Relaxed surfaces of Ni2In2Sn (P3m1)

Miller indices refer to the conventional cell with roughly a = 4.4 Å, c = 5.2 Å. A slab's termination, or an adsorbate's site, needn't be the most stable one. Unless it was free, the lattice is the bulk crystal's, which may come from another functional.

A (11-20) slab (12 In, 12 Ni and 6 Sn atoms), relaxed in r2SCAN:
30
Lattice="5.2192 0 0 0 7.6707 0 0 0 25.4117" pbc="T T F"
Sn 4.145 1.362 6.972
In 2.519 3.859 7.002
In 0.688 6.392 7.024
Ni 1.472 1.274 7.271
Ni 5.166 3.849 7.349
In 2.583 0.006 9.27
Sn 4.106 5.122 9.336
In 0.761 2.541 9.392
Ni 1.477 5.132 9.446
Ni 5.199 7.632 9.479
Sn 4.125 1.241 11.584
Ni 1.506 1.278 11.604
In 2.566 3.827 11.576
Ni 5.175 3.804 11.62
In 0.789 6.377 11.61
In 0.789 2.541 13.802
Ni 1.506 5.113 13.808
Sn 4.125 5.077 13.828
Ni 5.175 7.639 13.792
In 2.566 7.663 13.835
Ni 5.199 3.797 15.933
Ni 1.477 1.296 15.965
In 0.761 6.376 16.019
Sn 4.106 1.287 16.075
In 2.583 3.841 16.141
Ni 5.166 0.014 18.063
Ni 1.472 5.109 18.14
In 2.519 0.024 18.41
In 0.688 2.557 18.387
Sn 4.145 5.197 18.44

A (0001) slab (6 In, 6 Ni and 3 Sn atoms), relaxed in r2SCAN with the first 5 atoms held:
15
Lattice="4.4287 0 0 -2.2143 3.8353 0 0 0 28.4129" pbc="T T F"
Sn 0 2.557 12.389
Ni 0 0 13.418
In 2.214 1.278 14.245
Ni 0 2.557 14.983
In 0 0 16.024
Sn 0 2.557 7.058
Ni 0 0 8.217
In 2.214 1.278 8.844
Ni 0 2.557 9.777
In 0 0 10.765
Sn 0 2.557 17.665
Ni 0 0 18.608
In 2.214 1.278 19.623
Ni 0 2.557 20.242
In 0 0 21.306

A (10-10) slab (16 In, 16 Ni and 8 Sn atoms), relaxed in r2SCAN with the first 18 atoms held:
40
Lattice="5.2192 0 0 0 8.8573 0 0 0 29.6814" pbc="T T F"
In 2.543 0 12.284
Ni 5.156 0 12.284
In 2.543 4.429 12.284
Ni 5.156 4.429 12.284
Ni 1.502 2.214 13.562
Sn 4.128 2.214 13.562
Ni 1.502 6.643 13.562
Sn 4.128 6.643 13.562
In 0.764 0 14.841
In 0.764 4.429 14.841
In 2.543 2.214 16.119
Ni 5.156 2.214 16.119
In 2.543 6.643 16.119
Ni 5.156 6.643 16.119
Ni 1.502 0 17.398
Sn 4.128 0 17.398
Ni 1.502 4.429 17.398
Sn 4.128 4.429 17.398
In 0.4 0 7.126
In 2.438 2.214 8.276
In 2.438 6.643 8.276
Ni 5.088 2.108 8.626
Ni 5.088 6.749 8.626
Sn 4.114 4.429 9.454
Sn 4.002 0 9.734
Ni 1.458 4.429 9.714
Ni 1.395 0 9.861
In 0.757 2.244 11.007
In 0.757 6.614 11.007
In 0.775 2.193 18.677
In 0.775 6.664 18.677
Ni 0.03 4.429 19.797
Ni 5.154 0 19.911
In 2.659 4.429 19.961
In 2.508 0 20.202
Ni 1.559 2.325 21.114
Ni 1.559 6.532 21.114
Sn 4.216 2.188 21.319
Sn 4.216 6.669 21.319
In 0.999 4.429 22.566

A (10-11) slab (10 In, 10 Ni and 5 Sn atoms), relaxed in r2SCAN with the first 9 atoms held:
25
Lattice="4.4287 0 0 2.2143 6.4769 0 0 0 28.6711" pbc="T T F"
Ni 2.214 1.884 11.808
Sn 4.429 0.298 12.229
In 2.214 3.984 13.351
Ni 4.429 2.388 13.765
In 2.214 1.036 14.358
Ni 2.214 6.09 14.899
Sn 4.429 4.504 15.32
In 4.429 1.713 16.442
Ni 2.214 0.117 16.856
In 4.429 1.888 7.218
Ni 2.214 0.39 7.779
In 2.214 5.423 7.922
Ni 4.429 4.143 8.718
Sn 2.214 2.591 9.112
In 4.429 6.228 10.26
Ni 2.214 4.64 10.706
In 4.429 3.29 11.241
In 2.214 5.277 17.513
Ni 4.429 3.865 17.912
Sn 2.214 2.272 18.393
In 4.429 5.883 19.601
Ni 2.214 4.304 19.985
In 4.429 3.061 20.746
Ni 2.214 1.639 20.85
Sn 4.429 0.105 21.501

A (10-12) slab (12 In, 12 Ni and 6 Sn atoms), relaxed in r2SCAN with the first 10 atoms held:
30
Lattice="4.4287 0 0 0 9.2779 0 0 0 25.2723" pbc="T T F"
Ni 2.214 2.724 11.485
Sn 0 7.372 11.499
In 0 1.252 11.594
In 0 4.366 11.627
Ni 2.214 9.007 11.63
Ni 0 8.831 13.643
Sn 2.214 4.201 13.656
In 2.214 1.196 13.784
Ni 0 5.837 13.787
In 2.214 7.359 13.752
In 0 7.493 7.017
Sn 0 4.409 7.052
In 0 1.311 7.172
Ni 2.214 8.903 7.333
Ni 2.214 6.059 7.427
Sn 2.214 1.269 9.291
In 2.214 4.345 9.324
Ni 0 5.831 9.367
Ni 0 2.855 9.518
In 2.214 7.479 9.495
Ni 2.214 5.685 15.746
Sn 0 1.091 15.786
Ni 2.214 2.74 15.888
In 0 4.269 16.043
In 0 7.294 16.006
Ni 0 2.46 17.857
Ni 0 8.972 17.951
Sn 2.214 7.257 18.083
In 2.214 4.19 18.254
In 2.214 1.115 18.352
